Relaxed structures from a DFT study of one Pt atom on free-standing monolayer 1H-MoTe2 with O in place of one Te of the upper face

They can include metastable forms and reference structures, such as a clean host or a free molecule. Learned potentials proposed many of the starting structures, and made any amorphous part.

A slab (Mo21OPtTe41), relaxed in r2SCAN+rVV10:
64
Lattice="15.928 3.0653 0 -10.6187 12.2614 0 0 0 18" pbc="T T F"
Te 5.309 15.304 6.6
Te -1.786 3.059 6.86
Te 1.787 3.059 6.861
Te 5.324 3.067 6.92
Te 8.861 3.078 6.937
Te 12.412 3.072 6.917
Te -3.555 6.136 6.929
Te 0.002 6.146 6.884
Te 3.552 6.136 6.937
Te 10.607 6.131 6.922
Te -5.32 9.2 6.922
Te -1.76 9.207 6.928
Te -7.104 12.268 6.907
Te -3.555 12.272 6.925
Te 0.001 12.272 6.923
Te 7.074 6.142 6.956
Te 1.797 9.22 6.955
Te 5.308 9.204 6.971
Te 8.821 9.218 6.968
Te 3.599 12.296 7.035
Te 7.011 12.294 7.031
Mo 1.6 0.975 8.589
Mo 14.333 4.043 8.592
Mo -0.001 4.074 8.648
Mo 5.277 1.034 8.715
Mo 3.537 4.062 8.701
Mo 7.082 4.085 8.735
Mo 10.652 4.1 8.724
Mo -1.76 7.142 8.705
Mo 1.756 7.135 8.714
Mo 12.392 7.131 8.699
Mo -5.311 7.169 8.739
Mo 8.861 7.151 8.742
Mo -7.067 10.233 8.731
Mo -3.542 10.223 8.714
Mo 0.004 10.237 8.732
Mo -1.782 13.289 8.72
Mo 1.749 13.297 8.737
Mo 5.307 13.571 8.746
Mo 5.304 7.16 8.76
Mo 3.568 10.201 8.786
Mo 7.044 10.205 8.79
O 0.003 0.149 9.549
Te -1.714 2.988 10.448
Te 1.715 2.983 10.446
Te 5.294 3.059 10.518
Te 8.879 3.07 10.518
Te 12.545 3.107 10.468
Te -3.523 6.11 10.504
Te -0.008 6.081 10.49
Te 3.513 6.093 10.516
Te 7.086 6.122 10.537
Te 10.648 6.126 10.525
Te -5.281 9.217 10.53
Te -1.768 9.188 10.507
Te 1.746 9.159 10.53
Te 8.867 9.183 10.548
Te -7.228 12.305 10.464
Te -3.573 12.271 10.509
Te -0.041 12.28 10.531
Te 5.302 9.18 10.597
Te 7.258 12.227 10.645
Te 3.326 12.203 10.662
Pt 5.281 13.557 11.4

A slab (Mo21OPtTe41), relaxed in r2SCAN+rVV10:
64
Lattice="15.928 3.0653 0 -10.6187 12.2614 0 0 0 18" pbc="T T F"
Te 0.156 0.093 6.811
Te 1.833 3.158 7.103
Te -6.966 12.259 7.11
Te -1.769 3.055 7.173
Te 5.367 3.094 7.184
Te 0.012 6.167 7.186
Te 3.568 6.19 7.222
Te -5.275 9.172 7.198
Te 7.073 12.275 7.176
Te 8.897 3.042 7.32
Te -3.536 6.084 7.27
Te 10.623 6.094 7.286
Te 7.103 6.156 7.259
Te -1.754 9.197 7.276
Te 5.28 9.249 7.272
Te 8.821 9.224 7.279
Te 1.764 9.25 7.314
Te -3.48 12.252 7.256
Te 0.032 12.274 7.363
Te 12.467 3.007 7.55
Te 3.524 12.37 7.547
Mo 1.796 1.035 8.787
Mo 0.016 4.094 8.94
Mo 14.627 4.062 8.896
Mo 5.522 13.704 8.899
Mo 5.326 1.05 8.978
Mo 3.58 4.104 8.964
Mo 7.074 4.091 9.042
Mo -1.746 7.119 9.033
Mo 1.762 7.14 9.032
Mo -5.304 7.171 9.038
Mo 5.328 7.183 9.047
Mo -7.064 10.218 8.951
Mo -3.563 10.199 9.043
Mo 12.415 7.078 9.058
Mo 8.863 7.174 9.066
Mo -0.045 10.224 9.131
Mo 3.546 10.163 9.144
Mo 7.028 10.29 9.06
Mo -1.776 13.239 9.13
Mo 10.568 4.128 9.154
Mo 1.57 13.172 9.39
O 0.333 0.196 9.849
Te 1.783 3.003 10.688
Te -7.142 12.298 10.701
Pt 3.677 14.397 10.707
Te -1.644 2.947 10.781
Te 5.283 3.065 10.801
Te -3.527 6.095 10.818
Te 0.013 6.063 10.808
Te 3.547 6.106 10.804
Te 7.083 6.14 10.842
Te -5.358 9.214 10.821
Te 8.83 9.257 10.83
Te -3.632 12.24 10.843
Te 7.032 12.434 10.79
Te 8.756 3.053 10.9
Te 10.624 6.193 10.897
Te -1.834 9.129 10.859
Te 1.713 9.112 10.892
Te 5.353 9.18 10.892
Te -0.206 12.138 11.077
Te 12.022 3.061 11.189
Te 3.36 11.957 11.173

A slab (Mo21OPtTe41), relaxed in r2SCAN+rVV10:
64
Lattice="15.928 3.0653 0 -10.6187 12.2614 0 0 0 18" pbc="T T F"
Te 5.31 15.323 6.45
Te -1.779 3.042 6.737
Te 12.398 3.091 6.744
Te 1.775 3.017 6.775
Te 5.318 3.059 6.797
Te 8.85 3.064 6.799
Te -3.546 6.127 6.8
Te -0.001 6.14 6.763
Te 3.536 6.104 6.8
Te 7.082 6.137 6.81
Te 10.598 6.143 6.781
Te -1.773 9.205 6.803
Te 1.794 9.204 6.792
Te 5.32 9.187 6.797
Te 8.841 9.215 6.826
Te -3.559 12.26 6.821
Te -0.014 12.268 6.764
Te 3.575 12.278 6.772
Te -5.345 9.213 6.905
Te -7.106 12.23 6.903
Te 7.085 12.296 6.906
Mo 1.528 0.935 8.517
Mo 14.32 3.996 8.458
Mo -0.011 4.076 8.531
Mo 1.771 13.302 8.532
Mo 5.253 13.532 8.517
Mo 5.322 1.063 8.623
Mo 3.534 4.044 8.589
Mo 7.083 4.093 8.599
Mo 10.643 4.104 8.568
Mo -5.303 7.111 8.631
Mo -1.758 7.141 8.586
Mo 1.765 7.144 8.579
Mo 5.292 7.14 8.598
Mo 12.396 7.111 8.564
Mo 8.851 7.165 8.61
Mo -3.508 10.234 8.629
Mo 0.026 10.235 8.575
Mo 3.573 10.236 8.585
Mo 7.048 10.186 8.627
Mo -1.766 13.28 8.596
Mo -7.086 10.218 8.732
O 15.872 3.094 9.452
Te -1.725 2.95 10.314
Te 1.682 2.997 10.34
Te 12.503 3.088 10.311
Te 3.546 12.363 10.342
Te 5.319 3.097 10.412
Te 8.886 3.074 10.377
Te -3.495 6.059 10.384
Te 0.004 6.095 10.366
Te 3.512 6.096 10.382
Te 7.077 6.133 10.396
Te 10.637 6.121 10.383
Te -1.704 9.192 10.385
Te 1.792 9.207 10.369
Te 5.277 9.168 10.411
Te 8.835 9.202 10.425
Te -3.54 12.279 10.416
Te 0.033 12.285 10.368
Te 6.818 12.264 10.425
Te -7.207 12.479 10.425
Te -5.108 9.077 10.506
Pt -7.085 10.216 11.55

A slab (Mo21OPtTe41), relaxed in r2SCAN+rVV10:
64
Lattice="15.928 3.0653 0 -10.6187 12.2614 0 0 0 18" pbc="T T F"
Te 0.022 0.017 6.449
Te 1.812 3.059 6.744
Te -7.069 12.296 6.737
Te -1.748 3.042 6.772
Te 5.356 3.092 6.78
Te 8.894 3.078 6.827
Te -3.52 6.121 6.792
Te 3.563 6.146 6.8
Te 7.109 6.14 6.811
Te 10.631 6.141 6.797
Te 0.038 6.155 6.763
Te -5.276 9.208 6.762
Te -1.736 9.211 6.803
Te 1.803 9.229 6.822
Te 5.324 9.207 6.796
Te 8.853 9.227 6.8
Te -3.514 12.284 6.801
Te 7.06 12.296 6.774
Te 12.441 3.059 6.905
Te 0.059 12.3 6.904
Te 3.552 12.315 6.901
Mo 1.634 0.942 8.458
Mo 14.427 4.027 8.516
Mo 0.04 4.094 8.532
Mo -7.058 10.248 8.53
Mo 5.379 13.551 8.516
Mo 5.295 1.051 8.564
Mo -3.517 4.065 8.585
Mo 3.568 4.072 8.568
Mo 7.114 4.093 8.61
Mo 10.632 4.146 8.627
Mo -1.742 7.137 8.574
Mo -5.29 7.178 8.579
Mo 1.79 7.166 8.596
Mo 5.337 7.162 8.599
Mo 8.873 7.188 8.598
Mo -3.531 10.227 8.585
Mo 0.024 10.2 8.629
Mo 3.595 10.203 8.622
Mo 7.07 10.258 8.589
Mo -1.782 13.313 8.632
Mo 1.8 13.305 8.73
O 0.078 0.049 9.452
Te -1.661 3.025 10.341
Te 1.757 2.97 10.31
Te -7.176 12.295 10.314
Te 7.089 12.386 10.34
Te 5.317 3.068 10.384
Te 8.887 3.089 10.425
Te 12.546 3.305 10.424
Te -3.516 6.122 10.368
Te 0.029 6.106 10.368
Te 3.553 6.109 10.377
Te 7.107 6.146 10.396
Te 10.635 6.188 10.412
Te -5.317 9.226 10.366
Te -1.781 9.157 10.384
Te 1.81 9.204 10.415
Te 5.357 9.187 10.413
Te 8.857 9.252 10.381
Te -3.598 12.273 10.384
Te 3.817 12.28 10.425
Te -0.178 12.162 10.507
Pt 1.797 13.305 11.551

A slab (Mo21OPtTe41), relaxed in r2SCAN+rVV10:
64
Lattice="15.928 3.0653 0 -10.6187 12.2614 0 0 0 18" pbc="T T F"
Pt 5.302 13.228 6.521
Te -0.001 0.277 7.323
Te 3.362 12.148 7.722
Te 7.244 12.151 7.724
Te -1.802 3.085 7.832
Te 1.801 3.082 7.835
Te 12.393 3.102 7.791
Te -0.004 6.129 7.849
Te -5.258 9.186 7.827
Te 5.308 9.158 7.828
Te -7.087 12.297 7.789
Te -0.061 12.255 7.826
Te 5.326 3.08 7.864
Te 8.853 3.07 7.884
Te -3.539 6.126 7.88
Te 3.537 6.119 7.888
Te 7.081 6.123 7.899
Te 10.607 6.14 7.862
Te -1.765 9.187 7.878
Te 1.751 9.153 7.864
Te 8.865 9.16 7.87
Te -3.556 12.264 7.873
Mo 5.303 13.502 9.346
Mo 1.592 0.913 9.487
Mo 14.335 3.982 9.485
Mo 5.272 1.04 9.641
Mo -0.002 4.069 9.617
Mo 10.658 4.107 9.644
Mo -7.057 10.248 9.567
Mo 3.565 10.189 9.618
Mo 7.047 10.194 9.622
Mo 1.739 13.314 9.567
Mo 3.553 4.06 9.666
Mo 7.083 4.077 9.686
Mo -1.758 7.135 9.671
Mo 1.751 7.129 9.675
Mo 8.859 7.146 9.687
Mo 12.373 7.13 9.663
Mo -5.317 7.167 9.659
Mo 5.301 7.158 9.675
Mo -3.549 10.212 9.663
Mo 0.01 10.233 9.653
Mo -1.774 13.277 9.666
O 5.307 15.278 10.36
Te 3.648 12.397 11.255
Te 6.959 12.403 11.255
Te -1.72 2.929 11.377
Te 1.715 2.924 11.377
Te 12.538 3.073 11.359
Te -5.359 9.226 11.438
Te 1.791 9.214 11.442
Te -7.226 12.269 11.36
Te -3.575 12.267 11.448
Te 0.041 12.289 11.436
Te 5.302 3.043 11.476
Te 8.895 3.065 11.457
Te -3.543 6.117 11.456
Te -0.004 6.077 11.462
Te 3.525 6.103 11.467
Te 7.074 6.13 11.478
Te 10.635 6.116 11.479
Te -1.762 9.199 11.451
Te 5.303 9.221 11.455
Te 8.823 9.231 11.452

A slab (Mo21OPtTe41), relaxed in r2SCAN+rVV10:
64
Lattice="15.928 3.0653 0 -10.6187 12.2614 0 0 0 18" pbc="T T F"
Pt 3.381 14.214 6.34
Te 0.028 0.02 7.6
Te -1.775 3.041 7.995
Te 1.792 3.038 8.025
Te 12.395 3.099 7.99
Te 0.003 6.123 8.026
Te 10.596 6.154 8.039
Te -5.313 9.2 8.026
Te 5.311 9.169 8.042
Te -7.088 12.293 8.021
Te -0.001 12.264 8.012
Te 3.564 12.251 7.987
Te 7.048 12.275 7.997
Te 5.322 3.074 8.051
Te 8.847 3.073 8.06
Te -3.542 6.123 8.053
Te 3.54 6.118 8.067
Te 7.08 6.13 8.075
Te -1.768 9.198 8.054
Te 1.772 9.182 8.053
Te 8.832 9.213 8.057
Te -3.542 12.271 8.054
Mo 1.612 0.926 9.741
Mo 14.362 3.99 9.689
Mo 5.316 13.512 9.688
Mo 5.295 1.041 9.84
Mo 0 4.056 9.795
Mo 3.546 4.058 9.847
Mo 10.616 4.131 9.841
Mo -1.758 7.136 9.837
Mo 1.757 7.135 9.848
Mo 12.389 7.116 9.826
Mo -5.318 7.168 9.841
Mo -7.106 10.235 9.794
Mo -3.556 10.22 9.839
Mo 0.012 10.239 9.836
Mo 3.565 10.192 9.839
Mo 7.039 10.248 9.83
Mo -1.748 13.282 9.842
Mo 1.778 13.291 9.784
Mo 7.082 4.08 9.865
Mo 5.307 7.149 9.864
Mo 8.849 7.173 9.859
O 0.014 0.01 10.621
Te 12.519 3.092 11.537
Te 3.619 12.358 11.537
Te -1.717 2.939 11.565
Te 1.723 2.952 11.585
Te 8.882 3.066 11.645
Te -3.536 6.108 11.621
Te -0.005 6.079 11.628
Te 3.522 6.105 11.647
Te -5.349 9.222 11.623
Te -1.767 9.196 11.622
Te 1.778 9.201 11.634
Te 8.823 9.243 11.635
Te -7.189 12.277 11.583
Te -3.547 12.268 11.631
Te 0.045 12.286 11.625
Te 6.988 12.383 11.564
Te 5.304 3.055 11.66
Te 7.084 6.133 11.659
Te 10.629 6.144 11.652
Te 5.308 9.206 11.655

A slab (Mo21OPtTe41), relaxed in r2SCAN+rVV10:
64
Lattice="15.928 3.0653 0 -10.6187 12.2614 0 0 0 18" pbc="T T F"
Te -10.408 12.126 6.871
Te 7.271 12.108 7.064
Te -6.974 12.231 7.132
Te 12.248 3.103 7.244
Te -5.221 9.185 7.22
Te -0.113 12.244 7.193
Te 5.239 3.1 7.29
Te 8.793 3.099 7.335
Te -3.498 6.13 7.329
Te 7.03 6.136 7.329
Te -0.007 6.215 7.287
Te 10.601 6.17 7.318
Te -1.755 9.209 7.334
Te 5.292 9.214 7.276
Te 8.884 9.155 7.315
Te 1.773 9.261 7.305
Te -3.557 12.302 7.283
Te 3.556 12.402 7.284
Te 1.679 3.055 7.378
Te 3.483 6.136 7.362
Te -1.803 2.956 7.787
Mo 1.858 0.752 8.937
Mo 5.721 13.248 8.867
Mo 3.697 14.787 8.883
Mo -7.028 10.194 8.976
Mo 7.088 10.249 9.043
Mo 1.489 13.28 9.039
Mo 5.252 1.039 9.062
Mo 3.492 4.049 9.119
Mo 6.993 4.08 9.118
Mo 10.539 4.187 9.123
Mo 8.825 7.127 9.122
Mo -5.277 7.21 9.075
Mo -1.743 7.174 9.149
Mo 1.711 7.233 9.13
Mo 5.279 7.204 9.111
Mo -3.558 10.262 9.072
Mo 0.011 10.304 9.098
Mo 3.563 10.295 9.06
Mo -1.786 13.271 9.093
Mo -0.012 4.387 9.226
Mo 12.222 7.261 9.216
Pt -0.397 1.755 9.634
O -10.341 11.955 9.95
Te 3.633 12.523 10.671
Te 12.453 3.158 10.79
Te 8.847 9.226 10.849
Te -7.103 12.189 10.849
Te 1.687 2.963 10.914
Te 5.242 3.043 10.916
Te 8.805 3.071 10.889
Te 3.493 6.142 10.888
Te 7.018 6.142 10.909
Te -5.309 9.238 10.855
Te -1.777 9.273 10.88
Te 1.808 9.322 10.889
Te 5.305 9.283 10.87
Te -3.591 12.297 10.872
Te 7.175 12.28 10.868
Te 10.527 6.144 10.99
Te -3.58 6.252 10.962
Te -0.062 12.292 10.966
Te -1.899 3.355 11.129
Te 0.005 6.319 11.052

A slab (Mo21OPtTe41), relaxed in r2SCAN+rVV10:
64
Lattice="15.928 3.0653 0 -10.6187 12.2614 0 0 0 18" pbc="T T F"
Te 5.473 15.083 6.898
Te -1.939 3.529 7.024
Te 0.017 6.375 7.216
Te 7.3 12.112 7.224
Te 1.746 3.033 7.312
Te 10.522 6.138 7.323
Te -3.588 6.301 7.327
Te -7.004 12.221 7.323
Te -0.112 12.275 7.331
Te 5.262 3.079 7.405
Te 8.797 3.078 7.444
Te 12.31 3.101 7.394
Te 7.029 6.129 7.433
Te 3.507 6.161 7.417
Te -5.252 9.241 7.382
Te 5.299 9.223 7.407
Te 8.874 9.17 7.44
Te -1.779 9.296 7.42
Te 1.784 9.306 7.41
Te -3.582 12.321 7.438
Te 3.559 12.39 7.469
Pt -0.442 1.827 8.339
Mo -0.024 4.421 9.001
Mo 12.228 7.29 9.05
Mo 3.748 14.754 9.048
Mo 1.794 0.693 9.11
Mo -1.74 7.201 9.142
Mo 5.751 13.208 9.055
Mo 5.224 1.047 9.22
Mo 3.492 4.079 9.181
Mo 7.004 4.077 9.227
Mo 10.565 4.188 9.188
Mo 8.837 7.121 9.209
Mo -5.294 7.239 9.203
Mo 1.718 7.227 9.177
Mo 5.279 7.196 9.214
Mo -7.043 10.209 9.169
Mo 7.085 10.239 9.189
Mo -3.568 10.278 9.223
Mo 0.003 10.308 9.213
Mo 3.568 10.271 9.208
Mo -1.791 13.278 9.232
Mo 1.495 13.271 9.192
O 5.61 14.946 10.053
Te -1.774 2.907 10.371
Te 1.601 2.948 10.792
Te 3.628 12.478 10.848
Te 12.441 3.12 10.929
Te -3.512 6.154 10.944
Te 5.205 3.086 11.021
Te 8.834 3.103 10.997
Te 3.472 6.133 10.966
Te 7.038 6.139 11.01
Te -0.018 6.191 10.994
Te 10.648 6.176 10.991
Te -5.296 9.232 11.028
Te -1.771 9.224 10.972
Te 5.305 9.245 11.009
Te 8.862 9.198 10.973
Te 1.785 9.269 10.993
Te -7.144 12.228 11.046
Te -3.598 12.315 11.021
Te 7.177 12.244 11.062
Te -0.073 12.27 11.102

A slab (Mo21OPtTe41), relaxed in r2SCAN+rVV10:
64
Lattice="15.928 3.0653 0 -10.6187 12.2614 0 0 0 18" pbc="T T F"
Te 0.017 0.017 6.6
Te -1.767 3.046 6.907
Te 8.834 3.079 6.937
Te 12.381 3.089 6.861
Te -3.544 6.118 6.925
Te -0.002 6.126 6.921
Te 10.606 6.148 6.919
Te -5.323 9.197 6.922
Te -1.788 9.205 6.927
Te 1.769 9.186 6.929
Te 5.311 9.191 6.922
Te 8.828 9.205 6.937
Te -0.018 12.261 6.884
Te 3.549 12.257 6.86
Te 7.058 12.284 6.918
Te 1.772 2.997 7.03
Te 5.299 3.066 6.971
Te 3.531 6.102 6.967
Te 7.068 6.126 6.956
Te -7.143 12.301 7.035
Te -3.578 12.278 6.955
Mo 14.28 3.97 8.588
Mo 1.778 13.295 8.648
Mo 5.256 13.462 8.592
Mo 1.517 0.883 8.746
Mo -0.024 4.096 8.729
Mo 10.637 4.104 8.701
Mo -5.312 7.145 8.72
Mo 1.752 7.147 8.738
Mo 12.39 7.123 8.715
Mo -1.776 7.154 8.714
Mo 5.3 7.17 8.741
Mo 8.846 7.162 8.735
Mo -7.084 10.199 8.737
Mo -3.562 10.217 8.732
Mo -0.001 10.237 8.705
Mo 3.553 10.238 8.699
Mo 7.048 10.245 8.724
Mo -1.752 13.286 8.714
Mo 5.306 1.061 8.786
Mo 3.565 4.069 8.789
Mo 7.072 4.084 8.76
O 5.175 15.261 9.549
Te 12.483 3.065 10.445
Te 3.575 12.355 10.449
Te -1.736 2.921 10.464
Te 8.891 3.067 10.515
Te -3.535 6.103 10.508
Te 7.079 6.147 10.536
Te 10.628 6.127 10.518
Te -0.036 6.15 10.529
Te 3.537 6.159 10.548
Te -5.309 9.156 10.532
Te -1.767 9.207 10.507
Te 1.776 9.227 10.503
Te 5.295 9.23 10.525
Te 8.826 9.225 10.518
Te -3.499 12.265 10.53
Te 0.043 12.285 10.49
Te 6.961 12.382 10.468
Te 5.322 3.073 10.598
Te 1.706 3.242 10.643
Te -6.924 12.11 10.664
Pt 1.546 0.865 11.4

A slab (Mo21OPtTe41), relaxed in r2SCAN+rVV10:
64
Lattice="15.928 3.0653 0 -10.6187 12.2614 0 0 0 18" pbc="T T F"
Te 12.202 3.004 6.996
Te 8.748 3.047 7.145
Te -7.015 12.224 7.117
Te 5.245 3.052 7.228
Te 15.834 3.141 7.207
Te -1.8 3.188 7.188
Te -3.531 6.15 7.224
Te 7.007 6.138 7.202
Te 10.572 6.144 7.181
Te -5.278 9.179 7.185
Te -1.735 9.176 7.223
Te 5.277 9.223 7.237
Te 8.829 9.207 7.176
Te -3.535 12.238 7.201
Te 0.018 12.243 7.224
Te 7.094 12.278 7.206
Te 0.014 6.105 7.293
Te 3.494 6.103 7.264
Te 1.794 9.202 7.262
Te 3.62 12.348 7.25
Te 1.717 2.966 7.415
Mo 13.731 4.176 8.836
Mo 10.531 4.04 8.927
Mo 7.041 4.074 8.989
Mo -5.33 7.148 8.988
Mo 5.268 7.166 9.027
Mo 8.797 7.163 8.969
Mo 12.344 7.158 8.992
Mo -7.02 10.231 8.986
Mo -3.517 10.196 8.999
Mo 0.01 10.213 9.033
Mo 7.095 10.224 9
Mo 3.543 10.29 9.041
Mo -5.322 13.238 9.003
Mo -1.781 13.299 8.977
Mo 1.772 13.38 8.982
Mo 5.456 13.387 9.027
Mo 1.97 0.739 9.07
Mo 3.548 4.074 9.075
Mo -1.755 7.166 9.051
Mo 1.766 7.161 9.078
Mo -0.066 4.159 9.189
Pt -0.266 1.452 10.153
O -9.982 11.912 10.213
Te 10.543 6.098 10.735
Te 5.331 3.026 10.818
Te 8.807 3.062 10.781
Te 12.263 3.103 10.792
Te -3.58 6.145 10.797
Te 7.053 6.128 10.785
Te -5.286 9.173 10.79
Te -1.765 9.217 10.833
Te 5.312 9.235 10.808
Te 8.839 9.183 10.791
Te 1.793 9.252 10.846
Te -3.51 12.25 10.782
Te 0.017 12.3 10.772
Te 7.149 12.258 10.812
Te 3.617 12.423 10.785
Te 1.841 3.005 10.921
Te 3.543 6.136 10.861
Te -0.003 6.215 10.92
Te -6.94 12.156 10.914
Te -1.94 3.225 11.004

A slab (Mo21OPtTe41), relaxed in r2SCAN+rVV10:
64
Lattice="15.928 3.0653 0 -10.6187 12.2614 0 0 0 18" pbc="T T F"
Te 5.081 15.051 6.838
Te 1.962 3.567 6.924
Te -0.011 6.351 7.139
Te 12.252 3.02 7.187
Te -1.778 3.058 7.179
Te 3.419 12.164 7.2
Te 5.375 3.063 7.312
Te -3.528 6.138 7.333
Te 10.615 6.146 7.33
Te 3.626 6.303 7.309
Te -5.26 9.176 7.3
Te -1.792 9.238 7.336
Te 1.768 9.248 7.322
Te 5.363 9.269 7.348
Te -0.079 12.26 7.298
Te 8.834 3.096 7.361
Te 7.095 6.176 7.394
Te 8.847 9.234 7.392
Te -3.6 12.267 7.394
Te 7.125 12.322 7.417
Te -7.174 12.294 7.463
Pt 0.419 1.851 8.149
Mo 14.084 3.791 8.943
Mo 0.032 4.396 8.907
Mo 3.68 4.199 9.022
Mo 5.069 13.301 8.982
Mo -3.508 4.054 9.089
Mo 10.667 4.095 9.122
Mo -1.725 7.163 9.1
Mo 1.733 7.192 9.078
Mo -0.008 10.247 9.119
Mo 3.552 10.249 9.119
Mo -1.777 13.298 9.14
Mo 1.724 13.284 9.056
Mo 5.272 1.082 9.186
Mo 7.076 4.106 9.164
Mo -5.271 7.178 9.151
Mo 8.892 7.168 9.17
Mo 5.336 7.268 9.173
Mo -6.86 10.215 9.182
Mo -3.558 10.188 9.163
Mo 7.071 10.275 9.178
Mo -8.982 12.149 9.456
O 5.022 15.057 9.962
Te 1.753 2.805 10.294
Te -1.607 2.922 10.672
Te 7.008 12.5 10.842
Te 12.44 3.03 10.917
Te 8.879 3.093 10.93
Te -3.473 6.081 10.894
Te 0.025 6.143 10.919
Te 10.699 6.129 10.932
Te 3.525 6.168 10.882
Te -1.747 9.19 10.924
Te 1.773 9.215 10.899
Te -3.534 12.276 10.935
Te 0 12.28 10.912
Te 3.483 12.307 10.905
Te 5.276 3.121 10.955
Te 7.097 6.172 10.955
Te -5.227 9.136 11.03
Te 8.867 9.242 10.953
Te 5.309 9.286 10.984
Te -6.932 12.195 11.162

A slab (Mo21OPtTe41), relaxed in r2SCAN+rVV10:
64
Lattice="15.928 3.0653 0 -10.6187 12.2614 0 0 0 18" pbc="T T F"
Te -1.983 3.671 6.903
Te 5.518 14.957 6.873
Te 1.885 3.095 7.196
Te 0.016 6.39 7.231
Te -6.95 12.198 7.269
Te 5.339 3.062 7.397
Te 10.556 6.119 7.389
Te 3.539 6.17 7.405
Te -3.593 6.304 7.39
Te -5.29 9.204 7.413
Te -1.774 9.299 7.425
Te 7.13 12.14 7.377
Te 3.513 12.217 7.433
Te 0.009 12.285 7.446
Te 12.439 3.048 7.458
Te 8.872 3.064 7.463
Te 7.056 6.121 7.455
Te 5.3 9.18 7.452
Te 8.839 9.169 7.457
Te 1.78 9.255 7.455
Te -3.515 12.287 7.451
Pt -0.41 1.949 7.909
Mo 1.777 0.763 8.93
Mo -0.089 4.362 8.929
Mo 3.536 4.088 9.144
Mo 12.3 7.238 9.091
Mo 5.373 13.305 9.073
Mo 5.261 1.02 9.194
Mo 7.065 4.07 9.237
Mo 10.666 4.112 9.222
Mo 5.284 7.148 9.245
Mo 8.836 7.129 9.242
Mo -5.339 7.194 9.24
Mo -1.732 7.224 9.168
Mo 1.74 7.165 9.197
Mo -7.076 10.23 9.162
Mo -3.561 10.24 9.239
Mo 7.069 10.181 9.247
Mo 14.331 3.528 9.318
Mo 3.562 10.216 9.258
Mo -0.005 10.256 9.252
Mo -1.746 13.287 9.261
Mo 1.754 13.282 9.265
O 5.423 15.106 9.991
Te 1.597 2.946 10.674
Te -1.755 2.951 10.664
Te -7.209 12.272 10.947
Te 5.234 3.058 10.993
Te 8.874 3.094 11.024
Te -3.514 6.137 10.956
Te -0.025 6.113 10.972
Te 3.482 6.076 10.99
Te 7.06 6.111 11.039
Te 10.672 6.166 10.997
Te -5.353 9.232 11.025
Te -1.783 9.211 11.023
Te 1.767 9.19 11.03
Te 8.845 9.187 11.044
Te -3.583 12.294 11.02
Te 3.639 12.332 10.994
Te 7.052 12.312 10.969
Te 12.391 3.041 11.127
Te 5.304 9.175 11.064
Te 0.005 12.265 11.079

A slab (Mo21OPtTe41), relaxed in r2SCAN+rVV10:
64
Lattice="15.928 3.0653 0 -10.6187 12.2614 0 0 0 18" pbc="T T F"
Te 5.325 14.632 6.627
Pt -0.01 1.685 7.151
Te -2.018 3.192 7.521
Te 2.003 3.183 7.528
Te 12.363 3.107 7.608
Te -0.007 6.15 7.641
Te 3.499 12.177 7.63
Te 7.115 12.177 7.643
Te -7.052 12.299 7.603
Te 5.379 3.103 7.732
Te 8.851 3.09 7.73
Te -3.593 6.186 7.711
Te 3.577 6.172 7.729
Te 10.545 6.168 7.741
Te -5.297 9.208 7.677
Te -1.773 9.215 7.701
Te 1.766 9.19 7.705
Te 5.314 9.167 7.729
Te -3.535 12.281 7.705
Te -0.031 12.269 7.667
Te 7.08 6.149 7.779
Te 8.831 9.198 7.753
Mo 1.651 0.987 9.249
Mo 5.304 13.472 9.207
Mo -0.01 4.023 9.32
Mo 14.275 4.068 9.253
Mo -7.098 10.257 9.41
Mo 1.781 13.313 9.399
Mo 5.297 1.043 9.482
Mo 3.584 4.117 9.517
Mo 10.644 4.108 9.496
Mo 1.764 7.143 9.492
Mo -5.335 7.198 9.525
Mo -1.781 7.153 9.478
Mo 12.333 7.2 9.511
Mo -3.552 10.235 9.496
Mo 0.007 10.239 9.489
Mo 3.553 10.2 9.498
Mo 7.044 10.221 9.525
Mo -1.762 13.297 9.506
Mo 7.11 4.102 9.561
Mo 5.304 7.164 9.567
Mo 8.83 7.183 9.575
O -0.005 0.046 9.965
Te 1.707 2.938 11.125
Te -1.727 2.952 11.128
Te 3.638 12.404 11.148
Te 12.561 3.089 11.18
Te -0.016 6.023 11.204
Te -7.238 12.3 11.178
Te 6.959 12.433 11.163
Te 5.311 3.052 11.322
Te 8.91 3.064 11.323
Te 3.502 6.128 11.335
Te 10.632 6.132 11.332
Te -3.543 6.165 11.308
Te -1.767 9.202 11.277
Te 1.764 9.204 11.291
Te 5.288 9.228 11.349
Te -5.369 9.27 11.28
Te 8.824 9.264 11.347
Te -3.559 12.278 11.291
Te 0.059 12.301 11.262
Te 7.074 6.141 11.373
